Relaxed structures: Fm-3m Xe(100) on Pm-3m Ca3PN(100)

5 cells of Xe(100) on 4 of Ca3PN(100), with [031] along [001]; the film is strained by −2.9% and −2.9% in the plane and +3.8% along its normal. The learned potential PET-MAD placed the film on the substrate, for up to three pairs of terminations. DFT then relaxed up to 6 Å on each side of the interface, with the rest of the substrate held and the rest of the film rigid, and the same atoms of each slab alone.

The interface (Ca60N20P20Xe30), relaxed in r2SCAN+rVV10:
130
Lattice="0 9.3948 0 -9.3948 0 0 0 0 56" pbc="T T F"
Ca -3.041 -0.001 6.844
Ca -3.041 4.697 6.844
N -2.438 2.343 6.938
N -2.438 7.041 6.938
Ca -0.342 2.348 7.307
Ca -0.342 7.045 7.307
P -9.216 0.001 9.114
Ca -6.713 2.347 9.129
Ca -3.012 2.346 9.134
P -9.216 4.698 9.114
Ca -6.713 7.044 9.129
Ca -3.012 7.044 9.134
P -4.734 4.694 9.417
P -4.734 9.392 9.417
Ca -0.01 2.345 11.222
Ca -0.01 7.043 11.222
N -7.024 2.346 11.393
N -2.355 2.347 11.438
Ca -7.08 4.695 11.419
Ca -2.278 4.695 11.399
N -7.024 7.044 11.393
N -2.355 7.044 11.438
Ca -7.08 9.393 11.419
Ca -2.278 9.392 11.399
Ca -4.696 2.343 11.703
Ca -4.696 7.04 11.703
P -4.697 0 13.774
P 0 0 13.774
Ca -7.046 2.349 13.774
Ca -2.349 2.349 13.774
P -4.697 4.697 13.774
P 0 4.697 13.774
Ca -7.046 7.046 13.774
Ca -2.349 7.046 13.774
Ca -7.046 0 16.122
Ca -2.349 0 16.122
N -7.046 2.349 16.122
Ca -4.697 2.349 16.122
N -2.349 2.349 16.122
Ca 0 2.349 16.122
Ca -7.046 4.697 16.122
Ca -2.349 4.697 16.122
N -7.046 7.046 16.122
Ca -4.697 7.046 16.122
N -2.349 7.046 16.122
Ca 0 7.046 16.122
P -4.697 0 18.471
P 0 0 18.471
Ca -7.046 2.349 18.471
Ca -2.349 2.349 18.471
P -4.697 4.697 18.471
P 0 4.697 18.471
Ca -7.046 7.046 18.471
Ca -2.349 7.046 18.471
Ca -7.046 0 20.82
Ca -2.349 0 20.82
N -7.046 2.349 20.82
Ca -4.697 2.349 20.82
N -2.349 2.349 20.82
Ca 0 2.349 20.82
Ca -7.046 4.697 20.82
Ca -2.349 4.697 20.82
N -7.046 7.046 20.82
Ca -4.697 7.046 20.82
N -2.349 7.046 20.82
Ca 0 7.046 20.82
P -4.697 0 23.169
P 0 0 23.169
Ca -7.046 2.349 23.169
Ca -2.349 2.349 23.169
P -4.697 4.697 23.169
P 0 4.697 23.169
Ca -7.046 7.046 23.169
Ca -2.349 7.046 23.169
Ca -0.006 2.748 25.313
Ca -0.005 6.65 25.314
Ca -7.432 0.001 25.447
Ca -2.011 0.001 25.491
N -7.056 2.343 25.534
N -7.055 7.054 25.535
N -2.329 2.354 25.563
Ca -6.641 4.699 25.643
Ca -2.724 4.699 25.602
N -2.329 7.043 25.564
Ca -4.712 1.978 25.707
Ca -4.712 7.422 25.705
P -0.037 4.7 27.59
P -0.025 0.001 27.652
Ca -2.035 2.297 27.831
Ca -2.031 7.101 27.83
Ca -7.668 2.332 27.851
P -4.588 4.694 27.947
Ca -7.667 7.067 27.854
P -4.33 0.003 27.972
Ca -4.987 2.327 29.701
Ca -4.978 7.067 29.688
N -7.091 2.332 30.06
Ca -7.635 4.698 30.07
N -7.082 7.073 30.062
Ca -7.725 0.004 30.154
Xe -3.044 6.561 32.686
Xe -1.111 2.856 32.829
Xe -4.863 0.912 33.119
Xe -8.754 8.473 33.325
Xe -6.774 4.723 33.436
Xe -2.128 0.042 36.292
Xe -7.755 1.901 36.326
Xe -3.941 3.781 36.271
Xe -0.275 5.664 36.302
Xe -5.834 7.561 36.317
Xe -4.928 0.974 39.445
Xe -1.17 2.853 39.445
Xe -6.806 4.732 39.445
Xe -3.049 6.611 39.445
Xe -8.685 8.49 39.445
Xe -2.109 0.035 42.623
Xe -7.746 1.914 42.623
Xe -3.988 3.793 42.623
Xe -0.23 5.672 42.623
Xe -5.867 7.551 42.623
Xe -4.931 0.959 45.853
Xe -1.173 2.838 45.853
Xe -6.81 4.717 45.853
Xe -3.052 6.596 45.853
Xe -8.689 8.475 45.853
Xe -2.119 0.03 49.127
Xe -7.756 1.909 49.127
Xe -3.998 3.788 49.127
Xe -0.24 5.667 49.127
Xe -5.877 7.546 49.127

The strained slab of Fm-3m Xe(100) alone (Xe30), relaxed in r2SCAN+rVV10:
30
Lattice="0 9.3948 0 -9.3948 0 0 0 0 30.24" pbc="T T F"
Xe -4.94 0.976 7.034
Xe -1.177 2.861 7.048
Xe -6.813 4.733 7.039
Xe -3.062 6.617 7.045
Xe -8.698 8.489 7.049
Xe -2.12 0.047 10.29
Xe -7.755 1.922 10.297
Xe -3.999 3.802 10.291
Xe -0.239 5.683 10.299
Xe -5.877 7.561 10.293
Xe -4.93 0.988 13.524
Xe -1.172 2.867 13.524
Xe -6.809 4.746 13.524
Xe -3.051 6.625 13.524
Xe -8.688 8.504 13.524
Xe -2.112 0.048 16.702
Xe -7.748 1.927 16.702
Xe -3.991 3.806 16.702
Xe -0.233 5.685 16.702
Xe -5.87 7.564 16.702
Xe -4.934 0.973 19.933
Xe -1.176 2.851 19.933
Xe -6.813 4.73 19.933
Xe -3.055 6.609 19.933
Xe -8.692 8.488 19.933
Xe -2.121 0.043 23.206
Xe -7.758 1.922 23.206
Xe -4 3.801 23.206
Xe -0.242 5.68 23.206
Xe -5.879 7.559 23.206
